Relaxed structures: Pnma TlF3(010) on Pnma NdBO3(011)

2 cells of TlF3(010) on 1 of NdBO3(011), with [100] along [100]; the film is strained by +1.4% and −4.7% in the plane and +2.7% along its normal. The learned potential PET-MAD placed the film on the substrate, for up to three pairs of terminations. DFT then relaxed up to 6 Å on each side of the interface, with the rest of the substrate held and the rest of the film rigid, and the same atoms of each slab alone.

The interface (20 B, 72 F, 20 Nd, 60 O and 24 Tl atoms), relaxed in r2SCAN+rVV10:
196
Lattice="5.6952 0 0 0 9.5193 0 0 0 56" pbc="T T F"
O 0.694 4.676 6.666
O 2.148 9.434 6.666
Nd 1.452 2.323 6.797
Nd 1.401 7.08 6.798
O 5.188 1.205 7.372
O 3.361 3.519 7.408
O 3.358 5.965 7.372
O 5.182 8.278 7.406
B 0.542 4.682 8.02
B 3.351 4.753 7.996
B 2.301 9.441 8.02
B 5.192 9.512 7.994
O 2.304 1.113 8.716
O 0.544 5.872 8.717
O 0.593 3.514 8.755
O 2.254 8.274 8.755
O 5.141 0.011 9.397
O 3.403 4.771 9.398
Nd 4.255 2.391 9.523
Nd 4.289 7.153 9.522
Nd 1.364 0.102 10.961
Nd 1.485 4.861 10.963
O 2.33 2.445 11.131
O 0.518 7.204 11.132
O 5.119 3.803 11.679
O 3.424 8.563 11.679
O 5.191 1.429 11.765
O 3.352 6.188 11.765
B 5.215 2.646 12.401
B 3.328 7.406 12.401
B 2.367 2.475 12.508
B 0.48 7.234 12.508
O 2.343 3.693 13.143
O 0.504 8.452 13.143
O 2.271 1.318 13.23
O 0.577 6.078 13.23
O 5.191 2.682 13.774
O 3.352 7.441 13.774
Nd 4.316 0.266 13.886
Nd 4.227 5.025 13.886
Nd 1.379 2.764 15.297
Nd 1.469 7.524 15.297
O 0.504 0.348 15.41
O 2.343 5.108 15.41
O 3.424 1.712 15.954
O 5.191 4.097 16.041
O 5.119 6.471 15.954
O 3.352 8.856 16.041
B 3.328 0.555 16.676
B 5.215 5.314 16.676
B 0.48 0.383 16.783
B 2.367 5.143 16.783
O 0.504 1.601 17.418
O 2.343 6.361 17.418
O 2.271 3.986 17.505
O 0.577 8.746 17.505
O 3.352 0.59 18.049
O 5.191 5.35 18.049
Nd 4.316 2.934 18.162
Nd 4.227 7.693 18.162
Nd 1.469 0.673 19.573
Nd 1.379 5.432 19.573
O 0.504 3.016 19.686
O 2.343 7.776 19.686
O 3.424 4.38 20.23
O 5.119 9.139 20.23
O 3.352 2.005 20.317
O 5.191 6.765 20.317
B 3.328 3.223 20.952
B 5.215 7.983 20.952
B 0.48 3.051 21.059
B 2.367 7.811 21.059
O 0.504 4.269 21.694
O 2.343 9.029 21.694
O 0.564 1.898 21.78
O 2.281 6.657 21.778
O 3.364 3.26 22.323
O 5.182 8.021 22.323
Nd 4.23 0.84 22.459
Nd 4.317 5.599 22.453
Nd 1.451 3.323 23.877
O 0.508 5.707 23.95
Nd 1.404 8.08 23.869
O 2.344 0.968 23.951
O 3.432 6.982 24.543
O 5.128 2.223 24.579
O 3.345 4.63 24.631
O 5.211 9.393 24.638
B 2.354 0.969 25.347
B 5.162 1.068 25.337
B 0.509 5.724 25.346
B 3.413 5.832 25.309
O 0.525 4.506 25.942
O 0.567 6.952 25.924
O 2.332 9.257 25.914
O 2.316 2.187 25.951
Nd 4.23 3.419 26.597
O 3.643 5.866 26.646
Nd 4.333 8.182 26.577
O 4.959 1.083 26.681
F 2.928 4.148 28.645
F 0.006 8.281 28.646
F 3.021 8.935 28.623
F 5.631 3.537 28.671
F 3.625 2.006 29.687
F 3.647 6.777 29.708
F 0.852 0.957 29.756
F 0.813 5.742 29.75
Tl 1.659 2.929 30.003
Tl 1.688 7.696 29.992
Tl 4.557 0.134 30.081
Tl 4.525 4.885 30.104
F 5.648 3.432 31.311
F 2.774 4.325 31.304
F 5.663 8.198 31.296
F 2.798 9.083 31.29
F 4.718 1.107 32.196
F 1.879 1.939 32.198
F 4.712 5.867 32.199
F 1.883 6.701 32.199
F 3.911 3.302 33.523
F 1.052 4.529 33.523
F 3.915 8.063 33.524
F 1.056 9.29 33.519
Tl 3.055 0.541 33.592
Tl 0.217 2.523 33.584
Tl 3.052 5.3 33.599
Tl 0.219 7.284 33.579
F 4.769 1.09 34.857
F 1.909 1.977 34.872
F 4.769 5.85 34.857
F 1.909 6.737 34.872
F 0.012 3.475 35.806
F 2.851 4.375 35.815
F 0.012 8.235 35.806
F 2.851 9.135 35.815
Tl 4.533 0.143 37.124
F 0.823 0.914 37.122
F 3.656 2.139 37.12
Tl 1.682 2.929 37.122
Tl 4.533 4.903 37.124
F 0.823 5.673 37.122
F 3.656 6.898 37.12
Tl 1.682 7.689 37.122
F 0.011 3.474 38.442
F 2.862 4.362 38.434
F 0.011 8.234 38.442
F 2.862 9.121 38.434
F 4.763 1.095 39.386
F 1.912 1.982 39.381
F 4.763 5.854 39.386
F 1.912 6.742 39.381
Tl 3.089 0.555 40.697
Tl 0.242 2.536 40.696
F 3.959 3.315 40.683
F 1.103 4.549 40.709
Tl 3.089 5.315 40.697
Tl 0.242 7.295 40.696
F 3.959 8.075 40.683
F 1.103 9.309 40.709
F 4.769 1.09 42.001
F 1.909 1.977 42.016
F 4.769 5.85 42.001
F 1.909 6.737 42.016
F 0.012 3.475 42.949
F 0.012 8.235 42.949
F 2.851 4.375 42.959
F 2.851 9.135 42.959
F 3.677 2.159 44.24
F 3.677 6.919 44.24
Tl 4.537 0.15 44.256
F 0.825 0.922 44.251
Tl 1.69 2.925 44.257
Tl 4.537 4.91 44.256
F 0.825 5.682 44.251
Tl 1.69 7.685 44.257
F 0.027 3.491 45.583
F 2.876 4.346 45.586
F 0.027 8.25 45.583
F 2.876 9.105 45.586
F 4.78 1.113 46.471
F 1.933 1.966 46.469
F 4.78 5.873 46.471
F 1.933 6.725 46.469
Tl 3.1 0.605 47.823
Tl 0.252 2.469 47.821
Tl 3.1 5.364 47.823
Tl 0.252 7.228 47.821
F 3.992 3.404 47.988
F 1.142 4.428 47.982
F 3.992 8.164 47.988
F 1.142 9.188 47.982
F 4.735 1.187 49.123
F 1.882 1.883 49.127
F 4.735 5.947 49.123
F 1.882 6.643 49.127

The strained slab of Pnma TlF3(010) alone (72 F and 24 Tl atoms), relaxed in r2SCAN+rVV10:
96
Lattice="5.6952 0 0 0 9.5193 0 0 0 33.6" pbc="T T F"
F 0.091 3.645 6.6
F 2.94 4.36 6.6
F 0.091 8.404 6.6
F 2.94 9.119 6.601
F 0.839 1.112 7.739
F 3.686 2.131 7.734
F 0.84 5.871 7.739
F 3.686 6.891 7.735
Tl 4.578 0.175 7.901
Tl 1.731 3.068 7.898
Tl 4.578 4.935 7.901
Tl 1.731 7.828 7.899
F 0.041 3.58 9.245
F 2.89 4.416 9.246
F 0.041 8.34 9.246
F 2.891 9.175 9.246
F 4.795 1.201 10.116
F 1.951 2.037 10.121
F 4.795 5.961 10.117
F 1.951 6.797 10.122
Tl 0.28 2.609 11.448
Tl 0.281 7.369 11.448
Tl 3.128 0.63 11.453
F 3.986 3.385 11.473
F 1.141 4.61 11.465
Tl 3.128 5.389 11.453
F 3.986 8.145 11.474
F 1.142 9.369 11.464
F 4.816 1.17 12.748
F 4.816 5.93 12.748
F 1.956 2.057 12.763
F 1.956 6.817 12.763
F 0.058 3.555 13.696
F 2.898 4.455 13.705
F 0.058 8.315 13.696
F 2.898 9.215 13.705
Tl 4.58 0.223 15.014
F 0.87 0.994 15.013
F 3.703 2.219 15.011
Tl 1.729 3.009 15.012
Tl 4.58 4.983 15.014
F 0.87 5.753 15.013
F 3.703 6.978 15.011
Tl 1.729 7.769 15.012
F 0.058 3.554 16.332
F 2.909 4.441 16.325
F 0.058 8.314 16.332
F 2.909 9.201 16.325
F 4.81 1.175 17.277
F 1.959 2.062 17.271
F 4.81 5.934 17.277
F 1.959 6.822 17.271
Tl 3.136 0.635 18.588
Tl 0.289 2.616 18.586
F 4.006 3.395 18.573
F 1.15 4.629 18.599
Tl 3.136 5.395 18.588
Tl 0.289 7.375 18.586
F 4.006 8.155 18.573
F 1.15 9.389 18.599
F 4.816 1.17 19.892
F 1.956 2.057 19.907
F 4.816 5.93 19.892
F 1.956 6.817 19.907
F 0.058 3.555 20.84
F 2.898 4.455 20.849
F 0.058 8.315 20.84
F 2.898 9.215 20.849
Tl 4.583 0.23 22.147
F 0.871 1.002 22.142
F 3.724 2.24 22.131
Tl 1.736 3.005 22.147
Tl 4.583 4.99 22.147
F 0.871 5.762 22.142
F 3.724 6.999 22.131
Tl 1.736 7.765 22.147
F 0.073 3.571 23.473
F 2.923 4.426 23.476
F 0.073 8.33 23.473
F 2.923 9.185 23.476
F 4.827 1.193 24.361
F 1.98 2.046 24.359
F 4.827 5.953 24.361
F 1.98 6.805 24.359
Tl 3.147 0.684 25.713
Tl 0.299 2.549 25.711
Tl 3.147 5.444 25.713
Tl 0.299 7.308 25.711
F 4.039 3.484 25.878
F 1.189 4.508 25.873
F 4.039 8.244 25.878
F 1.189 9.268 25.873
F 4.782 1.267 27.014
F 1.929 1.963 27.017
F 4.782 6.027 27.014
F 1.929 6.723 27.017
